Relaxed structures from a DFT study of atomic Ir adsorbed on Ir(111)

They can include metastable forms and reference structures, such as a clean host or a free molecule. Learned potentials proposed many of the starting structures, and made any amorphous part.

A slab (Ir97), relaxed in rev-vdW-DF2 with the first 64 atoms held:
97
Lattice="10.9144 0 0 -5.4572 9.4522 0 0 0 25" pbc="T T F"
Ir 1.364 0.788 6
Ir 4.093 0.788 6
Ir 6.822 0.788 6
Ir 9.55 0.788 6
Ir 0 3.151 6
Ir 2.729 3.151 6
Ir 5.457 3.151 6
Ir 8.186 3.151 6
Ir -1.364 5.514 6
Ir 1.364 5.514 6
Ir 4.093 5.514 6
Ir 6.822 5.514 6
Ir -2.729 7.877 6
Ir 0 7.877 6
Ir 2.729 7.877 6
Ir 5.457 7.877 6
Ir 0 0 8.228
Ir 2.729 0 8.228
Ir 5.457 0 8.228
Ir 8.186 0 8.228
Ir -1.364 2.363 8.228
Ir 1.364 2.363 8.228
Ir 4.093 2.363 8.228
Ir 6.822 2.363 8.228
Ir -2.729 4.726 8.228
Ir 0 4.726 8.228
Ir 2.729 4.726 8.228
Ir 5.457 4.726 8.228
Ir -4.093 7.089 8.228
Ir -1.364 7.089 8.228
Ir 1.364 7.089 8.228
Ir 4.093 7.089 8.228
Ir 0 1.575 10.456
Ir 2.729 1.575 10.456
Ir 5.457 1.575 10.456
Ir 8.186 1.575 10.456
Ir -1.364 3.938 10.456
Ir 1.364 3.938 10.456
Ir 4.093 3.938 10.456
Ir 6.822 3.938 10.456
Ir -2.729 6.301 10.456
Ir 0 6.301 10.456
Ir 2.729 6.301 10.456
Ir 5.457 6.301 10.456
Ir -4.093 8.665 10.456
Ir -1.364 8.665 10.456
Ir 1.364 8.665 10.456
Ir 4.093 8.665 10.456
Ir 1.364 0.788 12.684
Ir 4.093 0.788 12.684
Ir 6.822 0.788 12.684
Ir 9.55 0.788 12.684
Ir 0 3.151 12.684
Ir 2.729 3.151 12.684
Ir 5.457 3.151 12.684
Ir 8.186 3.151 12.684
Ir -1.364 5.514 12.684
Ir 1.364 5.514 12.684
Ir 4.093 5.514 12.684
Ir 6.822 5.514 12.684
Ir -2.729 7.877 12.684
Ir 0 7.877 12.684
Ir 2.729 7.877 12.684
Ir 5.457 7.877 12.684
Ir -1.362 2.37 14.894
Ir 1.364 2.361 14.9
Ir 4.096 2.362 14.89
Ir 6.824 2.362 14.899
Ir -2.721 4.741 14.916
Ir 0.002 4.738 14.911
Ir 2.736 4.722 14.892
Ir 5.46 4.724 14.89
Ir -4.077 7.086 14.913
Ir -1.361 7.087 14.925
Ir 1.355 7.081 14.911
Ir 4.094 7.09 14.9
Ir -5.451 9.448 14.896
Ir -2.718 9.44 14.913
Ir -0.009 9.438 14.916
Ir 2.724 9.447 14.894
Ir -0.001 1.57 17.084
Ir 2.733 1.587 17.081
Ir 5.47 1.582 17.081
Ir 8.197 1.569 17.082
Ir -1.351 3.909 17.083
Ir 1.386 3.915 17.083
Ir 4.107 3.93 17.081
Ir 6.822 3.924 17.081
Ir 2.759 6.294 17.083
Ir 5.449 6.291 17.081
Ir -4.111 8.675 17.084
Ir 1.396 8.668 17.083
Ir 4.097 8.667 17.084
Ir -2.839 6.231 17.163
Ir 0.136 6.223 17.162
Ir -1.359 8.795 17.163
Ir -1.348 7.08 18.91

A slab (Ir97), relaxed in rev-vdW-DF2 with the first 64 atoms held:
97
Lattice="10.9144 0 0 -5.4572 9.4522 0 0 0 25" pbc="T T F"
Ir 1.364 0.788 6
Ir 4.093 0.788 6
Ir 6.822 0.788 6
Ir 9.55 0.788 6
Ir 0 3.151 6
Ir 2.729 3.151 6
Ir 5.457 3.151 6
Ir 8.186 3.151 6
Ir -1.364 5.514 6
Ir 1.364 5.514 6
Ir 4.093 5.514 6
Ir 6.822 5.514 6
Ir -2.729 7.877 6
Ir 0 7.877 6
Ir 2.729 7.877 6
Ir 5.457 7.877 6
Ir 0 0 8.228
Ir 2.729 0 8.228
Ir 5.457 0 8.228
Ir 8.186 0 8.228
Ir -1.364 2.363 8.228
Ir 1.364 2.363 8.228
Ir 4.093 2.363 8.228
Ir 6.822 2.363 8.228
Ir -2.729 4.726 8.228
Ir 0 4.726 8.228
Ir 2.729 4.726 8.228
Ir 5.457 4.726 8.228
Ir -4.093 7.089 8.228
Ir -1.364 7.089 8.228
Ir 1.364 7.089 8.228
Ir 4.093 7.089 8.228
Ir 0 1.575 10.456
Ir 2.729 1.575 10.456
Ir 5.457 1.575 10.456
Ir 8.186 1.575 10.456
Ir -1.364 3.938 10.456
Ir 1.364 3.938 10.456
Ir 4.093 3.938 10.456
Ir 6.822 3.938 10.456
Ir -2.729 6.301 10.456
Ir 0 6.301 10.456
Ir 2.729 6.301 10.456
Ir 5.457 6.301 10.456
Ir -4.093 8.665 10.456
Ir -1.364 8.665 10.456
Ir 1.364 8.665 10.456
Ir 4.093 8.665 10.456
Ir 1.364 0.788 12.684
Ir 4.093 0.788 12.684
Ir 6.822 0.788 12.684
Ir 9.55 0.788 12.684
Ir 0 3.151 12.684
Ir 2.729 3.151 12.684
Ir 5.457 3.151 12.684
Ir 8.186 3.151 12.684
Ir -1.364 5.514 12.684
Ir 1.364 5.514 12.684
Ir 4.093 5.514 12.684
Ir 6.822 5.514 12.684
Ir -2.729 7.877 12.684
Ir 0 7.877 12.684
Ir 2.729 7.877 12.684
Ir 5.457 7.877 12.684
Ir 0.002 0 14.891
Ir 8.187 -0.001 14.888
Ir -1.359 2.379 14.91
Ir 1.368 2.365 14.899
Ir 4.095 2.362 14.894
Ir 6.826 2.367 14.903
Ir -2.714 4.732 14.916
Ir -0.008 4.731 14.917
Ir 2.729 4.722 14.899
Ir 5.465 4.722 14.899
Ir -4.08 7.082 14.908
Ir -1.363 7.073 14.916
Ir 1.353 7.077 14.91
Ir 4.094 7.087 14.891
Ir -2.721 9.447 14.899
Ir -0.001 9.446 14.903
Ir 0.006 1.562 17.074
Ir 2.744 1.567 17.083
Ir 5.467 1.57 17.086
Ir 8.2 1.567 17.074
Ir 1.409 3.913 17.088
Ir 4.108 3.929 17.083
Ir 6.806 3.921 17.085
Ir 2.743 6.303 17.074
Ir 5.457 6.301 17.075
Ir -4.092 8.665 17.075
Ir -1.357 8.687 17.085
Ir 1.379 8.656 17.074
Ir 4.097 8.662 17.072
Ir -1.34 3.835 17.192
Ir 0.101 6.332 17.192
Ir -2.821 6.355 17.203
Ir -1.376 5.521 18.988
